Relaxed point defects in BaVClO3 (Pnma)

Each is one defect in a periodic cell, named by the atoms that it adds and removes. Nearby atoms may have rearranged, and its site needn't be the most stable one. Unless it was free, the lattice is the bulk crystal's, which may come from another functional.

One Ba vacancy (Ba15Cl16O48V16), relaxed in r2SCAN:
95
Lattice="-10.516 0 7.3866 21.0321 0 0 10.516 10.5425 -14.7732" pbc="T T T"
O 14.786 10.478 -14.21
O 25.391 10.481 -13.873
O 17.215 9.438 -13.163
O 11.997 9.151 -12.674
O 22.531 9.205 -12.679
O 9.592 10.512 -11.796
O 19.988 10.501 -11.829
V 21.471 9.209 -11.458
V 10.973 9.241 -11.439
Cl 14.814 9.577 -10.891
Cl 25.191 9.163 -10.514
O 11.502 7.855 -10.368
O 22.024 7.879 -10.402
Ba 7.339 9.193 -10.373
Ba 17.911 9.202 -10.327
O 14.417 6.778 -9.076
O 16.827 7.89 -8.067
Ba 12.606 9.307 -8.126
Ba 23.077 9.304 -8.076
O 6.317 7.86 -8.029
Cl 19.934 9.238 -7.961
Cl 9.443 9.22 -7.933
V 4.87 6.563 -7.787
V 15.386 6.615 -7.787
V 5.717 9.272 -7.065
V 16.278 9.22 -6.973
Cl 11.66 6.612 -6.936
Cl 22.176 6.566 -6.936
O 14.781 5.241 -6.81
O 4.265 7.937 -6.81
O 4.343 5.24 -6.683
Ba 8.51 6.573 -6.668
Ba 19.026 6.605 -6.668
O 14.859 7.938 -6.683
O 17.377 9.223 -5.785
O 11.997 4.028 -5.288
O 22.531 3.973 -5.292
Ba 3.166 6.612 -4.485
Ba 13.682 6.566 -4.485
O 9.532 5.245 -4.375
O 20.052 5.238 -4.386
O -0.984 7.933 -4.375
O 9.536 7.94 -4.386
Cl 16.846 6.513 -4.269
Cl 6.33 6.665 -4.269
V 10.973 3.937 -4.053
V 21.471 3.969 -4.072
Cl 14.814 3.601 -3.504
V -0.433 6.605 -3.317
V 10.083 6.573 -3.317
Cl 4.159 4.015 -3.127
O 21.937 2.587 -3.033
Ba 7.339 3.985 -2.987
O 0.992 5.299 -3.015
O 11.502 5.323 -2.982
O 11.502 2.636 -2.944
Ba 17.911 3.976 -2.94
O -1.503 6.581 -2.103
O 9.013 6.597 -2.103
O 14.417 6.4 -1.69
O 3.702 1.318 -1.643
O 14.097 1.318 -1.209
O 6.25 2.596 -0.766
O 16.705 2.606 -0.674
Ba 2.045 3.874 -0.689
Ba 12.606 3.871 -0.74
O -4.205 5.288 -0.681
Cl -1.098 3.94 -0.574
O 6.317 5.318 -0.642
Cl 9.443 3.958 -0.546
V 4.766 1.318 -0.421
V 15.304 1.318 -0.151
V 5.717 3.907 0.321
V 16.278 3.958 0.413
Cl 1.03 1.318 0.505
Ba 8.457 1.318 0.606
O 4.269 2.7 0.563
Cl 11.572 1.318 0.654
Ba -2.015 1.318 0.761
O 14.875 2.697 0.9
O 6.699 3.741 1.611
O -3.655 3.955 1.601
O 9.472 2.677 2.944
O -0.924 2.666 2.977
Ba 13.706 1.318 3.063
Cl -4.128 1.318 3.201
Cl 4.388 1.318 3.57
V 9.977 1.318 3.984
V -0.34 1.318 4.07
O 0.986 0 4.442
O 11.421 0.049 4.353
O 8.843 1.318 5.156
O -1.415 1.318 5.278
O -4.266 0.04 6.62
O 6.189 0.03 6.712
